Relaxed point defects in SiCu2Se3 (Cc)

Each is one defect in a periodic cell, named by the atoms that it adds and removes. Nearby atoms may have rearranged, and its site needn't be the most stable one. Unless it was free, the lattice is the bulk crystal's, which may come from another functional.

One Se vacancy (Cu16Se23Si8, charge -2), loosely relaxed in r2SCAN:
47
Lattice="-5.4052 5.8637 6.3798 -5.4052 -5.8637 6.3798 7.9462 5.8637 6.2745" pbc="T T T"
Si -1.053 -1.011 3.231
Cu -1.06 2.957 3.204
Se 1.304 2.859 3.847
Se -2.133 0.93 4.086
Cu 1.251 2.946 6.259
Cu 4.615 4.869 6.283
Cu -5.422 3.046 6.432
Si -2.131 1.098 6.613
Cu -2.699 5.565 6.562
Si -4.51 -4.698 6.726
Se 3.557 2.86 7.028
Se -3.099 -1.225 7.149
Se 0.178 1.002 7.102
Se -3.1 3.209 7.053
Se 0.119 4.942 7.121
Se 6.863 5.022 7.187
Cu -3.228 6.799 8.764
Cu -3.15 2.93 9.424
Cu 3.586 2.875 9.418
Cu 3.539 6.877 9.447
Si -3.039 -1.124 9.502
Cu -6.535 1.023 9.487
Cu 0.267 0.993 9.512
Si 0.299 4.847 9.555
Se -0.875 -1.013 10.219
Se -4.238 4.946 10.207
Se 2.458 4.869 10.215
Se 2.504 8.893 10.241
Se -4.16 0.877 10.287
Se -0.826 2.999 10.251
Se -0.901 6.769 10.252
Se -7.584 -0.917 10.437
Se 2.574 0.952 10.439
Se -7.53 2.991 10.421
Cu -4.314 4.834 12.631
Si -4.092 0.964 12.73
Cu -0.682 2.935 12.653
Cu 2.477 4.783 12.713
Si -0.749 6.851 12.738
Cu -7.876 2.295 12.978
Se 1.453 6.849 13.349
Se -1.92 0.996 13.391
Se -5.347 2.755 13.359
Se 1.616 2.713 13.461
Se -1.879 4.892 13.53
Cu -5.157 2.896 15.764
Si -1.796 4.923 15.977

One Se vacancy (Cu16Se23Si8, charge -1, atomic moments summing to 0.6 μB), loosely relaxed in r2SCAN:
47
Lattice="-5.4052 5.8637 6.3798 -5.4052 -5.8637 6.3798 7.9462 5.8637 6.2745" pbc="T T T"
Si -1.011 -1.027 3.246
Cu -1.021 2.971 3.219
Se 1.35 2.89 3.811
Se -2.123 0.941 4.061
Cu 1.248 2.974 6.244
Cu 4.625 4.875 6.283
Si -2.027 1.061 6.486
Cu -2.705 5.504 6.516
Si -4.604 -4.791 6.665
Se 3.545 2.873 7.031
Se 0.203 0.989 7.056
Se -3.115 2.997 7.09
Se 0.1 4.957 7.14
Se -3.122 -1.019 7.19
Se 6.887 4.996 7.189
Cu -3.264 6.833 8.689
Cu 3.582 2.875 9.418
Cu -6.571 1.02 9.522
Cu 0.253 1.019 9.471
Cu -3.128 2.902 9.491
Cu 3.514 6.879 9.454
Si -3.016 -1.045 9.559
Si 0.299 4.86 9.574
Se -0.843 -0.982 10.227
Se 2.464 4.867 10.217
Se -4.185 4.97 10.169
Se 2.489 8.888 10.25
Se -4.197 0.894 10.337
Se -0.811 3.003 10.265
Se -0.894 6.778 10.28
Se 2.559 0.952 10.427
Se -7.537 3.001 10.444
Se -7.598 -0.939 10.456
Cu -4.276 4.803 12.613
Cu -0.653 2.928 12.665
Cu 2.458 4.797 12.691
Si -0.766 6.857 12.744
Cu 2.501 8.864 12.691
Si -4.097 0.98 12.763
Cu -7.92 2.288 12.947
Se -1.909 0.999 13.408
Se -5.366 2.773 13.369
Se 1.416 6.835 13.388
Se 1.645 2.717 13.471
Se -1.874 4.886 13.536
Cu -5.167 2.903 15.77
Si -1.807 4.908 15.976

One Se vacancy (Cu16Se23Si8, charge -3, atomic moments summing to 0.6 μB), loosely relaxed in r2SCAN:
47
Lattice="-5.4052 5.8637 6.3798 -5.4052 -5.8637 6.3798 7.9462 5.8637 6.2745" pbc="T T T"
Si -1.065 -0.996 3.237
Cu -1.124 2.991 3.247
Se 1.25 2.88 3.899
Se -2.166 0.932 4.075
Cu 1.282 2.94 6.286
Cu 4.654 4.866 6.266
Cu -5.4 3.058 6.426
Cu -5.442 -1.099 6.458
Si -2.202 1.121 6.637
Cu -2.686 5.614 6.625
Si -4.532 -4.714 6.778
Se 0.128 0.999 7.015
Se 3.6 2.854 7.009
Se -3.093 3.291 7.065
Se 0.188 4.935 7.133
Se -3.083 -1.311 7.161
Se 6.901 5.044 7.185
Cu -3.222 6.798 8.826
Cu 0.187 0.972 9.388
Cu -3.165 2.942 9.429
Cu 3.607 2.876 9.413
Cu 3.514 6.881 9.429
Si -3.055 -1.159 9.501
Cu -6.533 1.042 9.49
Si 0.312 4.833 9.554
Se -0.885 -1.023 10.2
Se 2.451 0.937 10.231
Se -0.828 2.99 10.227
Se 2.467 4.862 10.226
Se -4.252 4.95 10.234
Se 2.498 8.906 10.224
Se -4.148 0.866 10.278
Se -0.889 6.75 10.27
Se -7.638 -0.871 10.433
Se -7.522 3.01 10.441
Cu -0.632 2.927 12.624
Cu -4.283 4.824 12.65
Si -4.054 0.96 12.723
Si -0.702 6.848 12.733
Cu -7.867 2.232 13.167
Se -1.884 0.992 13.376
Se -5.306 2.743 13.358
Se 1.503 6.85 13.355
Se 1.603 2.733 13.514
Se -1.842 4.873 13.481
Cu -5.167 2.873 15.765
Si -1.843 4.958 15.917

One Cu vacancy (Cu15Se24Si8, charge -1), loosely relaxed in r2SCAN:
47
Lattice="-5.4052 5.8637 6.3798 -5.4052 -5.8637 6.3798 7.9462 5.8637 6.2745" pbc="T T T"
Si -0.99 -1.012 3.279
Se 1.223 3.028 3.896
Se -2.139 0.925 4.031
Cu -2.115 -2.849 6.346
Cu 1.273 2.996 6.288
Cu -2.149 4.859 6.302
Cu 4.554 4.865 6.286
Si -5.379 -4.831 6.5
Si -2.007 0.995 6.465
Se 0.18 1.011 7.059
Se -3.14 2.854 7.1
Se 3.543 2.856 7.077
Se 6.858 4.915 7.149
Se -3.185 -0.882 7.234
Se 0.162 4.949 7.172
Cu -6.48 -2.992 9.44
Cu -6.517 1.008 9.433
Cu 3.465 6.813 9.437
Cu 0.179 1.023 9.466
Cu -3.121 2.895 9.496
Cu 3.535 2.932 9.478
Cu -3.179 6.885 9.478
Cu 0.216 8.751 9.472
Si -3.024 -1.001 9.602
Si 0.315 4.861 9.599
Se 2.502 8.858 10.243
Se -7.544 -1 10.277
Se -0.854 -0.982 10.252
Se 2.484 0.917 10.344
Se -7.506 2.992 10.319
Se -0.845 3.021 10.265
Se -4.212 4.879 10.266
Se 2.428 4.868 10.29
Se -4.2 0.927 10.38
Se -0.88 6.789 10.357
Cu -0.738 2.983 12.68
Cu -4.196 4.863 12.682
Cu 2.488 8.768 12.657
Si -4.077 1.01 12.791
Si -0.7 6.883 12.787
Se 1.56 2.938 13.339
Se 1.458 6.722 13.32
Se -1.894 1.012 13.411
Se -8.587 0.99 13.455
Se -5.217 2.855 13.456
Se -1.892 4.945 13.543
Si -1.782 4.848 15.954

One Si vacancy (Cu16Se24Si7, charge -4), loosely relaxed in r2SCAN:
47
Lattice="-5.4052 5.8637 6.3798 -5.4052 -5.8637 6.3798 7.9462 5.8637 6.2745" pbc="T T T"
Si -1.036 -1.08 3.142
Se 1.179 2.987 3.896
Se -2.121 0.924 4.022
Cu 1.258 2.959 6.271
Si -2.071 0.988 6.425
Cu 4.627 4.846 6.364
Cu -2.114 4.993 6.358
Se 0.123 0.991 7.048
Se 3.542 2.838 7.039
Se -3.118 2.905 7.063
Se -3.183 -0.983 7.217
Se 0.218 4.926 7.188
Se 6.865 5.035 7.189
Cu -6.564 -2.923 9.356
Cu 0.257 0.982 9.446
Cu 3.547 2.808 9.449
Cu -3.155 6.852 9.425
Cu 3.506 6.883 9.424
Cu -6.552 1.019 9.513
Cu -3.119 2.908 9.462
Cu 0.231 8.762 9.523
Si -3.065 -1.053 9.623
Si 0.311 4.843 9.598
Se -0.821 3 10.244
Se 2.481 4.861 10.221
Se 2.523 8.899 10.249
Se -7.598 -0.986 10.288
Se -0.891 -0.98 10.266
Se -4.26 4.856 10.256
Se -4.193 0.922 10.384
Se 2.469 0.891 10.352
Se -7.539 2.996 10.405
Se -0.873 6.778 10.366
Cu -4.204 4.892 12.639
Cu -0.648 3.065 12.707
Cu 2.322 4.731 12.704
Cu 2.475 8.932 12.687
Si -4.037 1.018 12.82
Cu -7.462 2.864 12.82
Si -0.715 6.856 12.776
Se 1.534 2.659 13.337
Se -1.855 1.039 13.378
Se 1.464 6.865 13.38
Se -8.627 0.995 13.494
Se -5.143 2.875 13.489
Se -1.901 4.941 13.486
Si -1.851 4.979 15.937

One Si vacancy (Cu16Se24Si7, charge -2, atomic moments summing to 1.6 μB), loosely relaxed in r2SCAN:
47
Lattice="-5.4052 5.8637 6.3798 -5.4052 -5.8637 6.3798 7.9462 5.8637 6.2745" pbc="T T T"
Si -1.022 -1.06 3.136
Se 1.215 2.978 3.885
Se -2.12 0.925 4.031
Cu 1.246 2.955 6.269
Cu -2.181 4.963 6.349
Si -2.048 0.995 6.422
Cu 4.635 4.841 6.364
Se 0.143 0.978 7.045
Se 3.526 2.846 7.037
Se -3.148 2.87 7.098
Se -3.188 -0.949 7.209
Se 0.175 4.935 7.172
Se 6.874 5.037 7.186
Cu -6.484 -2.878 9.432
Cu 0.259 0.97 9.439
Cu 3.552 2.823 9.43
Cu -3.133 6.839 9.409
Cu 3.513 6.885 9.428
Cu -6.561 1.03 9.515
Cu -3.115 2.9 9.499
Cu 0.248 8.783 9.504
Si -3.042 -1.029 9.616
Si 0.304 4.836 9.597
Se -0.813 2.975 10.249
Se 2.477 4.862 10.213
Se -7.6 -0.97 10.295
Se -0.88 -0.978 10.272
Se 2.474 0.914 10.345
Se -4.243 4.863 10.258
Se -0.858 6.787 10.344
Se 2.516 8.889 10.263
Se -4.206 0.915 10.382
Se -7.537 3.013 10.387
Cu -0.626 3.021 12.669
Cu 2.296 4.733 12.674
Cu -4.18 4.866 12.651
Cu 2.46 8.918 12.692
Si -4.049 1.012 12.803
Cu -7.469 2.881 12.791
Si -0.749 6.853 12.77
Se -1.864 1.02 13.39
Se 1.558 2.687 13.413
Se 1.43 6.857 13.383
Se -8.641 1.029 13.47
Se -5.173 2.864 13.481
Se -1.881 4.907 13.505
Si -1.874 4.966 15.955

One Si vacancy (Cu16Se24Si7, charge -3, atomic moments summing to 0.8 μB), loosely relaxed in r2SCAN:
47
Lattice="-5.4052 5.8637 6.3798 -5.4052 -5.8637 6.3798 7.9462 5.8637 6.2745" pbc="T T T"
Si -1.022 -1.076 3.145
Se 1.169 3.01 3.903
Se -2.114 0.924 4.016
Cu 1.241 2.972 6.281
Cu -2.178 4.992 6.337
Si -2.047 0.996 6.412
Cu 4.633 4.844 6.365
Se 3.525 2.847 7.041
Se 0.137 0.986 7.053
Se -3.132 2.878 7.085
Se -3.189 -0.946 7.215
Se 0.167 4.949 7.171
Se 6.874 5.018 7.191
Cu -6.541 -2.912 9.316
Cu 3.537 2.81 9.447
Cu 3.518 6.879 9.427
Cu -6.562 1.02 9.516
Cu 0.262 0.972 9.451
Cu -3.1 2.897 9.484
Cu -3.151 6.869 9.463
Cu 0.249 8.775 9.523
Si -3.06 -1.036 9.626
Si 0.305 4.852 9.594
Se -0.801 2.991 10.249
Se 2.472 4.864 10.214
Se -7.598 -0.999 10.277
Se -0.89 -0.981 10.269
Se -4.246 4.853 10.267
Se 2.526 8.887 10.252
Se -4.21 0.927 10.383
Se 2.481 0.882 10.351
Se -7.546 3.005 10.391
Se -0.874 6.795 10.361
Cu -0.619 3.044 12.697
Cu 2.327 4.729 12.707
Cu -4.205 4.866 12.661
Cu 2.476 8.915 12.685
Si -4.042 1.017 12.808
Cu -7.461 2.885 12.797
Si -0.744 6.861 12.778
Se 1.6 2.626 13.317
Se -1.854 1.035 13.384
Se 1.437 6.857 13.376
Se -8.616 1.036 13.524
Se -5.17 2.86 13.496
Se -1.891 4.918 13.486
Si -1.856 4.964 15.934

One Si vacancy (Cu16Se24Si7, charge -1, atomic moments summing to 0.8 μB), loosely relaxed in r2SCAN:
47
Lattice="-5.4052 5.8637 6.3798 -5.4052 -5.8637 6.3798 7.9462 5.8637 6.2745" pbc="T T T"
Si -1.026 -1.054 3.149
Se 1.201 2.976 3.876
Se -2.109 0.943 4.032
Cu 1.244 2.948 6.263
Cu -2.195 4.979 6.337
Si -2.044 0.999 6.427
Cu 4.636 4.84 6.358
Se 3.516 2.86 7.04
Se 0.15 0.975 7.063
Se -3.146 2.877 7.109
Se -3.182 -0.953 7.208
Se 0.159 4.93 7.17
Se 6.872 5.02 7.193
Cu -6.474 -2.846 9.36
Cu 3.548 2.845 9.424
Cu -3.141 6.841 9.417
Cu 3.533 6.881 9.436
Cu -6.555 1.031 9.51
Cu 0.266 0.973 9.458
Cu -3.099 2.903 9.507
Cu 0.258 8.778 9.5
Si -3.039 -1.021 9.615
Si 0.301 4.843 9.6
Se 2.474 4.871 10.222
Se -7.596 -0.972 10.296
Se -0.873 -0.987 10.275
Se 2.488 0.932 10.346
Se -0.804 2.969 10.267
Se -4.237 4.86 10.259
Se -0.872 6.797 10.348
Se 2.52 8.881 10.259
Se -4.21 0.921 10.384
Se -7.545 3.005 10.382
Cu -0.63 3.02 12.683
Cu 2.324 4.729 12.693
Cu -4.191 4.857 12.652
Cu 2.477 8.913 12.682
Si -4.055 1.007 12.805
Cu -7.48 2.843 12.773
Si -0.756 6.854 12.781
Se -1.866 1.018 13.402
Se 1.582 2.66 13.359
Se 1.432 6.856 13.378
Se -8.678 1.027 13.475
Se -5.194 2.862 13.482
Se -1.894 4.9 13.511
Si -1.87 4.965 15.96

One interstitial Se atom (Cu16Se25Si8, charge -2), loosely relaxed in r2SCAN:
49
Lattice="-5.4052 5.8637 6.3798 -5.4052 -5.8637 6.3798 7.9462 5.8637 6.2745" pbc="T T T"
Se -1.019 -0.967 1.264
Cu -1.16 2.925 3.284
Si -0.848 -1.039 3.528
Se 1.161 2.99 3.852
Se -2.141 0.908 4.081
Cu 1.389 3.071 6.25
Cu -2.174 -2.892 6.404
Si -2.015 1.043 6.428
Cu -2.195 4.867 6.364
Se 3.753 3.302 6.57
Si -5.488 -4.882 6.736
Se 0.218 1.048 6.919
Se -3.311 -0.888 7.07
Se -3.205 2.848 7.096
Se 0.138 4.941 7.124
Cu 3.899 3.63 8.942
Cu 0.056 1.091 9.283
Si -3.187 -1.055 9.444
Cu 3.501 6.809 9.385
Cu 0.272 8.629 9.421
Cu -3.171 2.892 9.478
Si 0.203 4.958 9.541
Cu -3.091 6.878 9.51
Cu -6.52 0.99 9.594
Se -0.997 -1.045 9.755
Se -0.868 3.045 10.133
Se 2.37 4.892 10.219
Se 2.525 8.814 10.188
Se -4.217 0.908 10.331
Se -7.641 -0.973 10.35
Se -7.514 3.036 10.411
Se -4.073 4.886 10.403
Se -0.859 6.79 10.385
Se 1.565 0.269 11.101
Cu -0.552 -0.56 12.068
Cu -0.677 2.827 12.48
Cu 2.308 4.924 12.612
Cu 2.418 8.827 12.599
Si -4.087 0.974 12.719
Cu -4.114 4.816 12.796
Se -1.892 0.955 13.334
Si -0.983 6.955 13.313
Se -5.23 2.801 13.4
Se -1.797 4.673 13.372
Se -8.659 0.991 13.502
Se 1.316 6.899 13.476
Se 1.43 2.922 13.563
Se -2.152 7.136 15.307
Si -1.852 4.903 15.808

One interstitial Cu atom (Cu17Se24Si8, charge +1), relaxed in r2SCAN:
49
Lattice="-5.4052 5.8637 6.3798 -5.4052 -5.8637 6.3798 7.9462 5.8637 6.2745" pbc="T T T"
Cu -1.047 2.902 3.15
Si -0.969 -1.042 3.267
Se -2.109 0.911 4.003
Se 1.22 3.007 3.952
Cu 4.499 4.813 6.237
Cu -2.083 -2.933 6.316
Si -2.049 0.905 6.392
Cu 1.159 2.964 6.378
Cu -2.152 4.753 6.395
Si -5.35 -4.858 6.478
Se 0.187 0.832 6.969
Se -3.298 2.746 7.022
Se 3.488 2.844 7.071
Se 6.797 4.971 7.146
Se -3.185 -0.995 7.217
Se 0.171 4.994 7.24
Cu -1.018 2.747 7.907
Cu 0.163 1.008 9.421
Cu -3.079 2.875 9.442
Cu 3.547 6.864 9.427
Cu 3.551 2.882 9.455
Cu -3.19 6.896 9.483
Cu 0.213 8.76 9.482
Si -3.051 -1.024 9.635
Cu -6.511 0.981 9.554
Si 0.34 4.937 9.649
Se -0.868 -0.986 10.224
Se -4.177 4.853 10.222
Se 2.513 4.887 10.234
Se 2.505 8.848 10.2
Se -7.54 -1.006 10.341
Se 2.476 0.92 10.344
Se -7.517 2.99 10.315
Se -0.778 3.049 10.34
Se -4.19 0.931 10.369
Se -0.882 6.822 10.386
Cu 2.27 8.886 12.541
Cu -4.07 4.692 12.595
Cu 2.468 4.885 12.63
Si -4.051 1.046 12.763
Cu -0.789 2.941 12.809
Si -0.761 6.879 12.793
Se -1.894 0.957 13.411
Se 1.498 2.871 13.421
Se 1.412 6.859 13.421
Se -8.578 0.952 13.466
Se -5.219 2.842 13.47
Se -1.871 4.93 13.566
Si -1.767 4.853 15.982

One interstitial Si atom (Cu16Se24Si9, charge +2), relaxed in r2SCAN:
49
Lattice="-5.4052 5.8637 6.3798 -5.4052 -5.8637 6.3798 7.9462 5.8637 6.2745" pbc="T T T"
Cu -1.069 2.857 3.121
Si -1.038 -1.033 3.222
Se 1.228 2.988 3.824
Se -2.145 0.91 4
Cu 1.372 2.918 6.18
Cu 4.536 4.833 6.226
Cu -2.018 -2.853 6.29
Cu -2.155 4.822 6.284
Si -5.417 -4.859 6.428
Si -1.936 0.911 6.393
Se 0.226 1.001 7.019
Se -3.184 2.746 7.047
Se 3.564 2.867 7.102
Se 0.328 4.882 7.051
Se 6.841 4.916 7.112
Se -3.159 -0.948 7.179
Si -2.257 4.82 8.614
Cu 0.191 0.956 9.406
Cu 3.486 6.802 9.419
Cu -3.05 2.795 9.514
Cu 3.518 2.909 9.48
Si 0.176 4.852 9.539
Cu -3.1 6.856 9.514
Cu 0.26 8.743 9.458
Si -3.005 -1.036 9.579
Cu -6.499 0.992 9.552
Se -0.843 -1.022 10.209
Se 2.372 4.859 10.178
Se 2.528 8.823 10.222
Se -7.531 -1.021 10.288
Se 2.48 0.914 10.321
Se -7.529 2.982 10.298
Se -4.198 0.878 10.364
Se -0.769 2.89 10.357
Se -4.251 4.826 10.361
Se -0.808 6.856 10.481
Cu 2.477 4.88 12.559
Cu 2.453 8.832 12.583
Cu -0.779 2.963 12.732
Si -4.001 0.987 12.758
Cu -4.151 4.817 12.828
Si -0.689 6.896 12.865
Se -8.599 1.041 13.393
Se -1.847 0.97 13.412
Se 1.511 2.882 13.397
Se 1.493 6.841 13.444
Se -5.179 2.798 13.451
Se -1.848 4.938 13.574
Si -1.773 4.828 15.966

One interstitial Si atom (Cu16Se24Si9, charge +1, atomic moments summing to 0.7 μB), relaxed in r2SCAN:
49
Lattice="-5.4052 5.8637 6.3798 -5.4052 -5.8637 6.3798 7.9462 5.8637 6.2745" pbc="T T T"
Cu -1.09 2.86 3.108
Si -1.034 -1.039 3.239
Se 1.234 2.962 3.746
Se -2.152 0.903 3.984
Cu 1.425 2.81 6.088
Cu 4.536 4.838 6.239
Cu -2.019 -2.872 6.288
Cu -1.973 4.824 6.275
Si -5.405 -4.862 6.435
Si -1.963 0.923 6.371
Se 0.422 4.819 6.887
Se 0.2 0.987 7.026
Se -3.156 2.767 6.99
Se 6.844 4.917 7.117
Se -3.161 -0.953 7.16
Se 3.539 2.895 7.16
Si -2.054 4.849 8.599
Cu 0.154 0.972 9.418
Cu 3.467 6.804 9.428
Cu -2.991 2.868 9.463
Cu 3.477 2.923 9.537
Cu -3.067 6.805 9.498
Cu 0.223 8.721 9.477
Si -3.016 -1.033 9.555
Cu -6.481 0.996 9.574
Si 0.119 4.879 9.585
Se -0.863 -1.026 10.214
Se 2.334 4.883 10.203
Se 2.504 8.83 10.221
Se -7.538 -1.014 10.271
Se -4.164 0.93 10.299
Se 2.456 0.909 10.332
Se -7.55 2.982 10.297
Se -0.777 2.885 10.435
Se -4.283 4.835 10.369
Se -0.828 6.878 10.606
Cu 2.462 4.884 12.59
Cu 2.467 8.829 12.585
Si -4.021 0.955 12.694
Cu -0.828 2.978 12.811
Cu -4.192 4.794 12.808
Si -0.696 6.942 12.926
Se -8.59 1.017 13.362
Se -1.881 0.962 13.419
Se 1.487 2.873 13.384
Se -5.189 2.757 13.466
Se 1.494 6.855 13.469
Se -1.876 4.974 13.606
Si -1.789 4.831 15.978

Se in place of one Cu atom (Cu15Se25Si8, charge +1), loosely relaxed in r2SCAN:
48
Lattice="-5.4052 5.8637 6.3798 -5.4052 -5.8637 6.3798 7.9462 5.8637 6.2745" pbc="T T T"
Si -0.94 -1.008 3.297
Cu -0.972 2.889 3.278
Se 1.309 3.022 3.923
Se -2.089 0.916 4.096
Cu 1.222 3.02 6.297
Cu 4.566 4.825 6.311
Cu -2.199 4.882 6.281
Cu -2.096 -2.819 6.374
Si -5.335 -4.933 6.488
Si -1.958 0.994 6.521
Se 0.225 1.01 7.077
Se 3.507 2.842 7.061
Se -3.112 2.857 7.112
Se 0.082 4.95 7.122
Se 6.853 4.881 7.165
Se -3.1 -0.869 7.324
Cu 3.62 2.812 9.436
Cu 3.633 6.991 9.398
Cu 0.199 1.002 9.46
Cu -3.11 2.894 9.493
Si 0.233 4.858 9.52
Cu -3.151 6.874 9.478
Cu 0.225 8.756 9.464
Cu -6.449 1.021 9.621
Si -2.941 -0.995 9.662
Se 2.521 4.915 9.795
Se -0.822 2.991 10.245
Se 2.51 8.882 10.23
Se -7.525 -0.99 10.276
Se -0.78 -0.985 10.304
Se -7.492 3.007 10.349
Se -4.168 4.877 10.273
Se -4.15 0.928 10.4
Se 2.489 0.92 10.357
Se -0.846 6.807 10.354
Se 1.848 4.832 12.181
Cu -0.918 2.953 12.62
Cu 2.579 8.842 12.606
Cu -4.217 4.854 12.669
Si -4.114 1.002 12.797
Si -0.812 6.86 12.753
Se -1.928 0.958 13.393
Se -8.575 1.027 13.464
Se -5.217 2.859 13.471
Se -1.919 4.923 13.545
Se 1.382 6.946 13.469
Se 1.293 2.6 13.574
Si -1.757 4.862 15.949

Cu in place of one Se atom (Cu17Se23Si8, charge +1), relaxed in r2SCAN:
48
Lattice="-5.4052 5.8637 6.3798 -5.4052 -5.8637 6.3798 7.9462 5.8637 6.2745" pbc="T T T"
Si -0.987 -0.908 3.255
Se -2.127 1.02 3.967
Se 1.208 2.984 4.075
Cu -5.368 3.039 6.347
Cu -2.11 4.862 6.334
Cu 4.531 4.908 6.3
Si -2.192 0.816 6.409
Cu 1.216 2.899 6.447
Si -5.329 -4.815 6.465
Se 0.058 0.934 7.058
Se -3.118 2.827 7.071
Se 3.536 2.889 7.054
Se 6.856 4.988 7.114
Se 0.177 4.959 7.214
Cu -3.244 -1.017 7.259
Cu 0.092 1.004 9.443
Cu -3.14 2.861 9.443
Cu 3.48 2.944 9.422
Cu 3.548 6.933 9.428
Cu -6.394 -2.896 9.585
Si -3.121 -1.056 9.564
Cu -6.516 1.115 9.6
Si 0.255 4.899 9.621
Cu -3.215 6.905 9.569
Se -4.215 4.849 10.247
Se 2.465 4.945 10.183
Se 2.495 8.913 10.233
Se -0.935 -0.961 10.293
Se -7.545 -0.926 10.314
Se 2.445 0.974 10.33
Se -0.86 3.033 10.283
Se -7.593 3.122 10.294
Se -4.213 0.927 10.433
Se -0.86 6.843 10.395
Cu 2.281 4.929 12.535
Cu -7.359 2.762 12.561
Cu -4.202 4.904 12.643
Cu -0.728 3.017 12.665
Si -4.088 1.038 12.806
Si -0.718 6.89 12.799
Se -1.892 1.05 13.43
Se -8.581 1.015 13.541
Se -5.195 2.916 13.503
Se 1.546 2.94 13.473
Se -1.892 4.969 13.546
Se 1.475 6.938 13.45
Cu -5.21 2.983 15.898
Si -1.776 4.9 15.96

Cu in place of one Se atom (Cu17Se23Si8, charge -1), loosely relaxed in r2SCAN:
48
Lattice="-5.4052 5.8637 6.3798 -5.4052 -5.8637 6.3798 7.9462 5.8637 6.2745" pbc="T T T"
Si -0.971 -0.912 3.245
Se -2.074 1.041 3.874
Se 1.201 2.897 4.134
Si -2.216 0.797 6.32
Cu -5.335 3.042 6.348
Cu 4.536 4.834 6.308
Cu -2.103 4.861 6.315
Si -5.323 -4.829 6.452
Cu 1.179 2.878 6.5
Se 0.013 0.909 7.073
Se -3.082 2.83 7.054
Se 3.531 2.827 7.101
Se 6.862 4.968 7.115
Cu -3.225 -0.973 7.243
Se 0.192 4.955 7.194
Cu -3.155 2.81 9.438
Cu 3.572 6.905 9.39
Cu -6.346 -2.862 9.509
Si -3.116 -1.25 9.474
Cu 0.08 0.926 9.469
Cu 3.513 2.861 9.474
Cu -3.186 6.866 9.541
Cu -6.486 1.12 9.596
Si 0.281 4.867 9.585
Se 2.487 4.914 10.138
Se -0.84 3.008 10.24
Se -4.2 4.817 10.237
Se 2.525 8.877 10.226
Se -0.946 -1.048 10.302
Se -7.528 -0.93 10.287
Se 2.431 0.912 10.331
Se -7.561 3.123 10.323
Se -4.184 0.849 10.393
Se -0.838 6.804 10.382
Cu 2.311 4.95 12.492
Cu -7.348 2.821 12.623
Cu -0.74 3.023 12.626
Cu -4.194 4.917 12.643
Si -4.053 1.017 12.744
Si -0.709 6.885 12.796
Se -1.867 1.03 13.381
Se 1.559 2.931 13.397
Se 1.492 6.929 13.435
Se -8.569 1.007 13.506
Se -5.149 2.882 13.476
Se -1.882 4.952 13.531
Cu -5.183 2.932 15.877
Si -1.761 4.864 15.949

Cu in place of one Se atom (Cu17Se23Si8, charge -3), loosely relaxed in r2SCAN:
48
Lattice="-5.4052 5.8637 6.3798 -5.4052 -5.8637 6.3798 7.9462 5.8637 6.2745" pbc="T T T"
Si -1.038 -0.917 3.274
Se -2.084 1.057 3.925
Se 1.239 2.914 4.073
Cu -2.003 5.131 6.179
Cu 4.454 4.669 6.273
Si -2.154 0.943 6.416
Si -5.366 -4.802 6.465
Cu 1.496 2.825 6.463
Cu -5.122 3.15 6.46
Cu -2.405 -2.204 6.71
Se 0.106 0.96 7.058
Se 3.846 2.52 7.083
Se -2.822 3.111 7.059
Se 0.286 4.886 7.114
Se 6.847 4.947 7.13
Cu -3.759 -0.329 7.361
Se -5.609 1.094 7.549
Si -3.112 -1.265 9.3
Cu 3.578 2.837 9.449
Cu -3.157 2.855 9.444
Cu -3.302 6.847 9.352
Cu -6.353 -2.857 9.514
Cu 0.062 0.933 9.455
Si 0.221 4.871 9.495
Cu 3.536 6.863 9.47
Cu 0.224 8.749 9.5
Cu -6.452 1.251 9.778
Se -0.98 -1.064 10.237
Se -7.581 -0.882 10.156
Se -4.261 4.845 10.243
Se 2.387 4.879 10.202
Se -0.98 6.752 10.181
Se 2.399 0.899 10.336
Se -0.856 3.006 10.256
Se 2.494 8.835 10.353
Se -4.124 0.882 10.511
Se -7.588 3.192 10.566
Cu 1.622 5.22 12.455
Si -0.47 6.36 12.611
Cu -0.805 2.993 12.671
Cu -4.433 4.773 12.672
Si -4.004 1.009 12.815
Se -8.569 1.213 13.36
Se 1.502 2.954 13.387
Se -1.818 0.931 13.455
Se -5.31 2.745 13.5
Se -2.124 4.804 13.584
Si -1.849 4.816 15.929

Cu in place of one Se atom (Cu17Se23Si8, charge -2, atomic moments summing to 0.5 μB), relaxed in r2SCAN:
48
Lattice="-5.4052 5.8637 6.3798 -5.4052 -5.8637 6.3798 7.9462 5.8637 6.2745" pbc="T T T"
Si -0.984 -0.941 3.259
Se -2.062 1.015 3.917
Se 1.232 2.929 4.093
Cu -2.084 -2.891 6.288
Cu 4.522 4.836 6.315
Cu -2.103 4.896 6.289
Si -2.246 0.814 6.416
Cu -5.34 3.025 6.371
Si -5.313 -4.856 6.458
Cu 1.178 2.907 6.45
Se 0.023 0.942 7.085
Se 3.535 2.81 7.088
Se -3.079 2.901 7.068
Se 6.856 4.956 7.121
Cu -3.24 -0.983 7.216
Se 0.183 4.968 7.181
Si -3.101 -1.187 9.411
Cu 3.601 6.909 9.403
Cu -6.342 -2.892 9.521
Cu 0.094 0.933 9.476
Cu -6.422 1.074 9.546
Cu -3.179 2.81 9.452
Cu 3.557 2.858 9.469
Cu -3.197 6.852 9.531
Cu 0.22 8.794 9.515
Si 0.281 4.859 9.557
Se 2.492 4.904 10.096
Se -0.845 3.013 10.245
Se 2.528 8.872 10.237
Se -0.939 -1.038 10.307
Se -7.519 -0.938 10.257
Se 2.448 0.911 10.326
Se -7.507 3.053 10.29
Se -4.213 4.821 10.272
Se -4.169 0.851 10.44
Se -0.84 6.797 10.367
Cu 2.35 4.876 12.445
Cu -0.726 3.015 12.636
Cu -4.227 4.895 12.698
Si -4.077 1.083 12.782
Si -0.693 6.871 12.781
Se -1.865 1.041 13.395
Se 1.558 2.9 13.401
Se 1.521 6.867 13.385
Se -8.564 1.004 13.49
Se -5.253 2.898 13.505
Se -1.883 4.944 13.528
Si -1.758 4.857 15.945
